Relaxed crystal structures

Ba2O (P-3m1), relaxed in r2SCAN+rVV10:
{"group": "P-3m1", "cell": {"a": 3.937, "c": 7.158}, "sites": [["Ba", "2d", "1/3", "2/3", 0.2101], ["O", "1a", 0, 0, 0]]}

Ba6O (R-3), relaxed in r2SCAN+rVV10:
{"group": "R-3", "cell": {"a": 7.64, "c": 20.545}, "sites": [["Ba", "18f", 0.3016, 0.3038, 0.0771], ["O", "3a", 0, 0, 0]]}

Ba2O (Ibam), relaxed in r2SCAN+rVV10:
{"group": "Ibam", "cell": {"a": 6.827, "b": 13.063, "c": 6.511}, "sites": [["Ba", "8j", 0.1984, 0.1009, 0], ["O", "4a", 0, 0, 0.25]]}

Ba2Ga (Pnma), relaxed in r2SCAN+rVV10:
{"group": "Pnma", "cell": {"a": 8.046, "b": 5.627, "c": 10.342}, "sites": [["Ba", "4c", 0.0127, 0.25, 0.6838], ["Ba", "4c", 0.1668, 0.25, 0.0809], ["Ga", "4c", 0.2427, 0.25, 0.3994]]}

Ba7Ga3 (P63mc), relaxed in r2SCAN+rVV10:
{"group": "P6_3mc", "cell": {"a": 11.886, "c": 7.506}, "sites": [["Ba", "2b", "1/3", "2/3", 0.04], ["Ba", "6c", 0.1281, 0.8719, 0.2874], ["Ba", "6c", 0.5387, 0.4613, 0.0907], ["Ga", "6c", 0.813, 0.187, 0.3544]]}

Ba5Ga2 (Ibam), relaxed in PBEsol:
{"group": "Ibam", "cell": {"a": 16.945, "b": 8.259, "c": 7.788}, "sites": [["Ba", "8j", 0.0832, 0.6433, 0], ["Ba", "8f", 0.2304, 0, 0.25], ["Ba", "4a", 0, 0, 0.25], ["Ga", "8j", 0.1197, 0.253, 0]]}

Ba5Ga2 (Ibam), relaxed in r2SCAN+rVV10:
{"group": "Ibam", "cell": {"a": 17.113, "b": 8.322, "c": 7.95}, "sites": [["Ba", "8j", 0.0827, 0.6426, 0], ["Ba", "8f", 0.2313, 0, 0.25], ["Ba", "4a", 0, 0, 0.25], ["Ga", "8j", 0.1203, 0.2517, 0]]}

Ba10Ga4O (I222), relaxed in r2SCAN+rVV10:
{"group": "I222", "cell": {"a": 17.709, "b": 8.537, "c": 7.851}, "sites": [["Ba", "8k", 0.0789, 0.6308, 0.7864], ["Ba", "4e", 0.2368, 0, 0], ["Ba", "4f", 0.2257, 0, 0.5], ["Ba", "2a", 0, 0, 0], ["Ba", "2c", 0, 0, 0.5], ["Ga", "8k", 0.1256, 0.239, 0.7497], ["O", "2d", 0, 0.5, 0]]}

Ba8Ga3 (P-1), relaxed in PBEsol:
{"group": "P-1", "cell": {"a": 10.236, "b": 10.219, "c": 10.193, "alpha": 98.72, "beta": 100.77, "gamma": 120.38}, "sites": [["Ga", "1a", 0, 0, 0], ["Ga", "1h", 0.5, 0.5, 0.5], ["Ga", "2i", 0.676, 0.3272, -0.0042], ["Ga", "2i", 0.8214, 0.1622, 0.4751], ["Ba", "2i", 0.1739, 0.1172, 0.3828], ["Ba", "2i", 0.4155, 0.7646, 0.3953], ["Ba", "2i", 0.7966, 0.5164, 0.3829], ["Ba", "2i", 0.3751, 0.4073, 0.1459], ["Ba", "2i", 0.0359, 0.7035, 0.1443], ["Ba", "2i", 0.4669, 0.0694, 0.1668], ["Ba", "2i", 0.7284, 0.8617, 0.2005], ["Ba", "2i", 0.9563, 0.293, 0.2124]]}

Ba8Ga3 (C2/m), relaxed in r2SCAN+rVV10:
{"group": "C2/m", "cell": {"a": 20.554, "b": 5.841, "c": 8.083, "beta": 108.11}, "sites": [["Ba", "4i", 0.0978, 0, 0.4385], ["Ba", "4i", 0.1662, 0, 0.9572], ["Ba", "4i", 0.2972, 0, 0.6927], ["Ba", "4i", 0.4678, 0, 0.2043], ["Ga", "2a", 0, 0, 0], ["Ga", "4i", 0.3137, 0, 0.2979]]}

Ba16Ga6O (C2), relaxed in r2SCAN:
{"group": "I2", "cell": {"a": 21.005, "b": 5.94, "c": 16.15, "beta": 104.47}, "sites": [["Ba", "4c", 0.0883, 0.025, 0.9656], ["Ba", "4c", 0.0965, 0.0019, 0.4691], ["Ba", "4c", 0.1633, -0.0102, 0.2292], ["Ba", "4c", 0.1665, 0.0058, 0.7305], ["Ba", "4c", 0.2906, 0.0003, 0.0943], ["Ba", "4c", 0.2921, 0.0106, 0.5888], ["Ba", "4c", 0.04, 0.4765, 0.1343], ["Ba", "4c", 0.0357, 0.5023, 0.6545], ["Ga", "4c", 0.0001, -0.002, 0.2562], ["Ga", "4c", 0.3099, 0.0048, 0.8939], ["Ga", "4c", 0.3026, -0.0021, 0.3883], ["O", "2a", 0, 0.2452, 0]]}

Ba32Ga12O (P1), relaxed in r2SCAN:
{"group": "P1", "cell": {"a": 15.211, "b": 11.79, "c": 11.734, "alpha": 75.4, "beta": 73.04, "gamma": 78.84}, "sites": [["Ba", "1a", 0.122, 0.9705, 0.056], ["Ba", "1a", 0.8801, 0.058, 0.9424], ["Ba", "1a", 0.1332, 0.4651, 0.0599], ["Ba", "1a", 0.8714, 0.563, 0.9355], ["Ba", "1a", 0.6281, 0.9601, 0.5664], ["Ba", "1a", 0.6298, 0.458, 0.5614], ["Ba", "1a", 0.3752, 0.055, 0.4318], ["Ba", "1a", 0.3738, 0.5559, 0.4345], ["Ba", "1a", 0.9373, 0.9217, 0.4029], ["Ba", "1a", 0.9382, 0.4215, 0.3861], ["Ba", "1a", 0.0663, 0.0895, 0.6031], ["Ba", "1a", 0.0655, 0.5847, 0.6038], ["Ba", "1a", 0.4387, 0.925, 0.8941], ["Ba", "1a", 0.4382, 0.4257, 0.8947], ["Ba", "1a", 0.5657, 0.0909, 0.102], ["Ba", "1a", 0.5639, 0.592, 0.1029], ["Ba", "1a", 0.2019, 0.8632, 0.3835], ["Ba", "1a", 0.2018, 0.3595, 0.3857], ["Ba", "1a", 0.8021, 0.1564, 0.6143], ["Ba", "1a", 0.8011, 0.6522, 0.6103], ["Ba", "1a", 0.7049, 0.8638, 0.8844], ["Ba", "1a", 0.7018, 0.3641, 0.8835], ["Ba", "1a", 0.302, 0.1553, 0.1125], ["Ba", "1a", 0.2975, 0.6596, 0.1136], ["Ba", "1a", 0.907, 0.2286, 0.1689], ["Ba", "1a", 0.0947, 0.2683, 0.8289], ["Ba", "1a", 0.8853, 0.7351, 0.1903], ["Ba", "1a", 0.1189, 0.7712, 0.8063], ["Ba", "1a", 0.3812, 0.2409, 0.6868], ["Ba", "1a", 0.388, 0.7376, 0.6839], ["Ba", "1a", 0.6212, 0.2746, 0.3102], ["Ba", "1a", 0.6162, 0.7737, 0.3128], ["Ga", "1a", 0.7468, 0.003, 0.2586], ["Ga", "1a", 0.7505, 0.507, 0.2455], ["Ga", "1a", 0.2578, 0.0047, 0.7397], ["Ga", "1a", 0.2512, 0.5054, 0.7511], ["Ga", "1a", 0.4174, 0.8525, 0.2052], ["Ga", "1a", 0.4178, 0.3521, 0.2049], ["Ga", "1a", 0.5848, 0.1635, 0.791], ["Ga", "1a", 0.5866, 0.6644, 0.793], ["Ga", "1a", 0.9198, 0.8507, 0.7058], ["Ga", "1a", 0.9115, 0.3568, 0.6962], ["Ga", "1a", 0.0922, 0.1603, 0.2983], ["Ga", "1a", 0.083, 0.6628, 0.2958], ["O", "1a", 0.0011, 0.1241, -0.0017]]}

Ba32Ga12O (P1), relaxed in r2SCAN+rVV10:
{"group": "P1", "cell": {"a": 15.103, "b": 11.696, "c": 11.45, "alpha": 75.22, "beta": 73.38, "gamma": 78.86}, "sites": [["Ba", "1a", 0.122, 0.9705, 0.056], ["Ba", "1a", 0.8768, 0.0615, 0.9378], ["Ba", "1a", 0.1319, 0.4673, 0.0605], ["Ba", "1a", 0.8706, 0.5647, 0.931], ["Ba", "1a", 0.6281, 0.9619, 0.567], ["Ba", "1a", 0.6307, 0.4607, 0.5624], ["Ba", "1a", 0.3713, 0.0594, 0.4267], ["Ba", "1a", 0.3711, 0.5605, 0.4298], ["Ba", "1a", 0.9365, 0.9256, 0.3985], ["Ba", "1a", 0.9379, 0.4252, 0.3826], ["Ba", "1a", 0.0635, 0.093, 0.6041], ["Ba", "1a", 0.0635, 0.5885, 0.6017], ["Ba", "1a", 0.4383, 0.9279, 0.8915], ["Ba", "1a", 0.4377, 0.4294, 0.8912], ["Ba", "1a", 0.5628, 0.0947, 0.1012], ["Ba", "1a", 0.5616, 0.5953, 0.1012], ["Ba", "1a", 0.1991, 0.8657, 0.3868], ["Ba", "1a", 0.1996, 0.3614, 0.3893], ["Ba", "1a", 0.8014, 0.1609, 0.6066], ["Ba", "1a", 0.801, 0.6573, 0.6032], ["Ba", "1a", 0.703, 0.8649, 0.8888], ["Ba", "1a", 0.6999, 0.3659, 0.8887], ["Ba", "1a", 0.3006, 0.1609, 0.1032], ["Ba", "1a", 0.2966, 0.664, 0.1056], ["Ba", "1a", 0.904, 0.2326, 0.1648], ["Ba", "1a", 0.0955, 0.271, 0.8289], ["Ba", "1a", 0.8827, 0.7395, 0.1842], ["Ba", "1a", 0.1181, 0.7731, 0.8077], ["Ba", "1a", 0.3809, 0.245, 0.6794], ["Ba", "1a", 0.386, 0.7424, 0.6773], ["Ba", "1a", 0.6189, 0.2767, 0.314], ["Ba", "1a", 0.6151, 0.7759, 0.3151], ["Ga", "1a", 0.7451, 0.007, 0.2555], ["Ga", "1a", 0.7485, 0.51, 0.2432], ["Ga", "1a", 0.2569, 0.0081, 0.7384], ["Ga", "1a", 0.2494, 0.5079, 0.7486], ["Ga", "1a", 0.4149, 0.8551, 0.207], ["Ga", "1a", 0.415, 0.3553, 0.2064], ["Ga", "1a", 0.5846, 0.1675, 0.7856], ["Ga", "1a", 0.5862, 0.6682, 0.7865], ["Ga", "1a", 0.9173, 0.8542, 0.7068], ["Ga", "1a", 0.9087, 0.3603, 0.6981], ["Ga", "1a", 0.092, 0.1645, 0.2937], ["Ga", "1a", 0.0822, 0.6679, 0.2893], ["O", "1a", 0, 0.1227, -0.0042]]}

Ba32Ga12O (P-1), relaxed in r2SCAN+rVV10:
{"group": "P-1", "cell": {"a": 15.05, "b": 11.527, "c": 11.743, "alpha": 75.75, "beta": 72.02, "gamma": 79.01}, "sites": [["Ba", "2i", 0.1117, 0.1475, 0.0529], ["Ba", "2i", 0.1088, 0.774, 0.0555], ["Ba", "2i", 0.8903, 0.9736, 0.2202], ["Ba", "2i", 0.8923, 0.4845, 0.1713], ["Ba", "2i", 0.6303, 0.7051, 0.5705], ["Ba", "2i", 0.6346, 0.1944, 0.5633], ["Ba", "2i", 0.9363, 0.6606, 0.3933], ["Ba", "2i", 0.9361, 0.1763, 0.3897], ["Ba", "2i", 0.4429, 0.6616, 0.8951], ["Ba", "2i", 0.4288, 0.1733, 0.8933], ["Ba", "2i", 0.1994, 0.6023, 0.3798], ["Ba", "2i", 0.2006, 0.1127, 0.3662], ["Ba", "2i", 0.7213, 0.5882, 0.9041], ["Ba", "2i", 0.6824, 0.1103, 0.8899], ["Ba", "2i", 0.3812, 0.9827, 0.6863], ["Ba", "2i", 0.3837, 0.4853, 0.675], ["Ga", "2i", 0.7557, 0.7472, 0.2472], ["Ga", "2i", 0.7504, 0.256, 0.2385], ["Ga", "2i", 0.4216, 0.5931, 0.2098], ["Ga", "2i", 0.4235, 0.0929, 0.1993], ["Ga", "2i", 0.9227, 0.5932, 0.6973], ["Ga", "2i", 0.9018, 0.1022, 0.6941], ["O", "1a", 0, 0, 0]]}

Ba32Ga12O (P1), relaxed in r2SCAN+rVV10:
{"group": "P1", "cell": {"a": 16.461, "b": 11.662, "c": 10.621, "alpha": 74.07, "beta": 70.23, "gamma": 79.77}, "sites": [["Ba", "1a", 0.1286, 0.956, 0.067], ["Ba", "1a", 0.8752, 0.0471, 0.9826], ["Ba", "1a", 0.1279, 0.463, 0.0664], ["Ba", "1a", 0.8741, 0.5412, 0.9809], ["Ba", "1a", 0.6349, 0.9566, 0.5571], ["Ba", "1a", 0.636, 0.4638, 0.5564], ["Ba", "1a", 0.3771, 0.0407, 0.4817], ["Ba", "1a", 0.3789, 0.5459, 0.4841], ["Ba", "1a", 0.9264, 0.9271, 0.3954], ["Ba", "1a", 0.9263, 0.4292, 0.3949], ["Ba", "1a", 0.0067, 0.1111, 0.5831], ["Ba", "1a", 0.0093, 0.6105, 0.5835], ["Ba", "1a", 0.4192, 0.9541, 0.9005], ["Ba", "1a", 0.4198, 0.4037, 0.8993], ["Ba", "1a", 0.4997, 0.1154, 0.0747], ["Ba", "1a", 0.5007, 0.6141, 0.0763], ["Ba", "1a", 0.1844, 0.8459, 0.4852], ["Ba", "1a", 0.1843, 0.3366, 0.4846], ["Ba", "1a", 0.7503, 0.1413, 0.7145], ["Ba", "1a", 0.7482, 0.6449, 0.7074], ["Ba", "1a", 0.6793, 0.8426, 0.9782], ["Ba", "1a", 0.6803, 0.3454, 0.9771], ["Ba", "1a", 0.2532, 0.1484, 0.1909], ["Ba", "1a", 0.2439, 0.6414, 0.2211], ["Ba", "1a", 0.802, 0.2417, 0.2641], ["Ba", "1a", 0.0484, 0.2773, 0.8743], ["Ba", "1a", 0.8079, 0.744, 0.2496], ["Ba", "1a", 0.0474, 0.7779, 0.875], ["Ba", "1a", 0.311, 0.2406, 0.7625], ["Ba", "1a", 0.3073, 0.7401, 0.7656], ["Ba", "1a", 0.5465, 0.2795, 0.3652], ["Ba", "1a", 0.5499, 0.7796, 0.3684], ["Ga", "1a", 0.6784, 0.0378, 0.2015], ["Ga", "1a", 0.6758, 0.5397, 0.2003], ["Ga", "1a", 0.1806, 1.0358, 0.7108], ["Ga", "1a", 0.1812, 0.5353, 0.7103], ["Ga", "1a", 0.3777, 0.848, 0.2519], ["Ga", "1a", 0.3752, 0.356, 0.2485], ["Ga", "1a", 0.552, 0.1982, 0.6893], ["Ga", "1a", 0.5269, 0.6956, 0.722], ["Ga", "1a", 0.8771, 0.8496, 0.7514], ["Ga", "1a", 0.8772, 0.3531, 0.7497], ["Ga", "1a", 0.0263, 0.1956, 0.224], ["Ga", "1a", 0.0254, 0.6956, 0.2269], ["O", "1a", 0.3653, 0.1746, 0.9655]]}
